Relaxed structures from a DFT study of the aqueous equilibrium [Al(H2O)6]³⁺ + C7H4O3²⁻ ⇌ [Al(C7H4O3)(H2O)4]⁺ + 2 H2O; ligand, in any protonation state: salicylate

They can include metastable forms and fragments. Learned potentials proposed many of the starting structures.

A dissolved species (1 Al, 7 C, 12 H and 7 O atoms, charge +1, singlet), relaxed in B3LYP-D4 in a continuum of water:
27
pbc="F F F"
Al 0.01 1.047 -1.162
O 0.927 0.378 0.234
C 0.573 -0.619 1.035
C 1.423 -0.931 2.121
C 1.119 -1.961 3.002
C -0.049 -2.723 2.832
C -0.893 -2.432 1.768
C -0.612 -1.392 0.857
C -1.571 -1.155 -0.258
O -1.337 -0.171 -1.087
O -2.573 -1.869 -0.406
H 2.329 -0.334 2.247
H 1.797 -2.175 3.833
H -0.29 -3.533 3.524
H -1.804 -3.013 1.618
O 1.409 2.367 -1.344
O -1.021 2.338 -0.089
O -0.828 1.953 -2.68
O 0.971 -0.025 -2.49
H 1.252 3.222 -1.779
H 2.013 2.518 -0.597
H -0.538 2.97 0.47
H -1.736 1.971 0.459
H -0.965 1.459 -3.506
H -1.641 2.459 -2.513
H 1.541 0.396 -3.155
H 0.495 -0.746 -2.935

A dissolved species (1 Al, 7 C, 12 H and 7 O atoms, charge +1, singlet), relaxed in B3LYP-D4 in a continuum of water:
27
pbc="F F F"
Al 1.267 1.161 0.515
O -0.018 -0.055 0.974
C -0.846 -0.769 0.247
C -1.778 -1.613 0.898
C -2.673 -2.384 0.174
C -2.684 -2.356 -1.237
C -1.783 -1.544 -1.9
C -0.857 -0.743 -1.184
C 0.081 0.099 -1.893
O 0.923 0.847 -1.344
O 0.033 0.065 -3.212
H -1.77 -1.635 1.99
H -3.381 -3.024 0.707
H -3.394 -2.967 -1.796
H -1.776 -1.51 -2.99
O 2.52 2.347 0.094
O 2.576 -0.336 0.492
O -0.161 2.543 0.538
O 1.519 1.4 2.461
H 0.703 0.669 -3.587
H 2.887 2.891 0.801
H 3.513 -0.12 0.631
H 2.386 -1.134 1.013
H -0.948 2.381 1.085
H 0.1 3.467 0.683
H 2.409 1.603 2.794
H 1.149 0.717 3.045

A dissolved species (1 Al, 7 C, 14 H and 8 O atoms, charge +1, singlet), relaxed in B3LYP-D4 in a continuum of water:
30
pbc="F F F"
Al -0.201 1.837 0.865
O -1.515 -1.451 0.157
C -0.587 -2.117 -0.567
C -0.828 -3.484 -0.793
C 0.049 -4.247 -1.561
C 1.183 -3.661 -2.142
C 1.429 -2.309 -1.926
C 0.578 -1.529 -1.121
C 0.935 -0.108 -0.865
O 0.728 0.324 0.338
O 1.404 0.615 -1.767
H -1.728 -3.929 -0.364
H -0.162 -5.308 -1.719
H 1.866 -4.256 -2.751
H 2.312 -1.834 -2.358
O -1.673 1.2 0.051
O -0.538 0.957 2.592
O 0.516 2.831 -0.652
O 1.364 2.56 1.824
O -1.081 3.458 1.473
H -1.493 -0.448 0.086
H -2.548 1.499 0.331
H -0.875 0.046 2.53
H -1.097 1.414 3.243
H -0.114 3.343 -1.187
H 0.966 2.175 -1.261
H 1.795 1.998 2.489
H 2.071 2.962 1.291
H -0.708 3.98 2.204
H -2.049 3.483 1.558

A dissolved species (1 Al, 7 C, 12 H and 7 O atoms, charge +1, singlet), relaxed in B3LYP-D4 in a continuum of water:
27
pbc="F F F"
Al -0.792 0.764 1.074
O 0.494 0.858 -0.174
C 0.937 -0.124 -0.953
C 1.899 0.195 -1.938
C 2.409 -0.776 -2.79
C 1.977 -2.11 -2.689
C 1.036 -2.44 -1.724
C 0.499 -1.476 -0.844
C -0.499 -1.926 0.168
O -1.018 -1.037 0.972
O -0.835 -3.117 0.252
H 2.229 1.234 -2.01
H 3.152 -0.496 -3.542
H 2.376 -2.875 -3.359
H 0.689 -3.47 -1.629
O -0.794 2.701 1.199
O -2.26 1.012 -0.22
O 0.559 0.625 2.496
O -2.065 0.809 2.549
H -0.792 3.141 2.067
H -0.143 3.165 0.645
H -2.798 1.822 -0.197
H -2.873 0.269 -0.349
H 0.384 0.977 3.384
H 1.47 0.873 2.264
H -2.443 -0.047 2.813
H -2.799 1.447 2.534

A dissolved species with 12 outer waters (1 Al, 7 C, 36 H and 19 O atoms, charge +1, singlet), relaxed in B3LYP-D4 in a continuum of water:
63
pbc="F F F"
Al 0.548 0.11 0.065
O 1.722 0.334 -1.356
C 2.204 -0.626 -2.151
C 2.889 -0.232 -3.322
C 3.42 -1.171 -4.198
C 3.288 -2.544 -3.935
C 2.625 -2.946 -2.783
C 2.079 -2.016 -1.874
C 1.408 -2.534 -0.651
O 0.875 -1.701 0.177
O 1.364 -3.764 -0.426
H 2.992 0.836 -3.525
H 3.942 -0.832 -5.096
H 3.701 -3.285 -4.623
H 2.516 -4.008 -2.556
O 0.107 1.967 -0.011
O -0.942 -0.267 -1.131
O 1.959 0.467 1.362
O -0.625 -0.012 1.569
H -0.128 2.503 0.793
H 0.464 2.541 -0.727
H -1.623 0.45 -1.229
H -1.459 -1.095 -0.898
H 1.682 0.892 2.23
H 2.725 0.979 1.006
H -0.825 -0.885 2.015
H -1.453 0.509 1.587
O 1.123 2.85 -2.339
H 1.9 3.427 -2.398
H 1.468 1.935 -2.217
O -2.825 1.669 -1.284
H -3.614 1.431 -1.794
H -2.402 2.428 -1.771
O 3.842 1.712 -0.172
H 3.189 1.366 -0.817
H 3.744 2.676 -0.211
O -1.398 -2.184 2.844
H -1.162 -2.967 2.289
H -2.331 -1.978 2.616
O -2.42 -2.376 -0.452
H -1.89 -3.065 0.008
H -2.982 -1.996 0.261
O -0.852 -4.172 1.04
H -1.044 -5.116 1.136
H 0.022 -4.105 0.567
O 1.126 1.548 3.636
H 0.681 0.781 4.068
H 0.403 2.112 3.287
O -1.53 3.659 -2.575
H -0.585 3.387 -2.596
H -1.79 3.747 -3.504
O -0.78 3.097 2.223
H -1.662 2.69 2.075
H -0.931 4.051 2.306
O 0.046 -0.739 4.792
H -0.482 -1.289 4.173
H -0.526 -0.608 5.563
O -2.979 1.516 1.423
H -3.759 1.946 1.805
H -3.02 1.674 0.444
O -3.752 -1.215 1.715
H -4.695 -1.31 1.917
H -3.588 -0.25 1.631
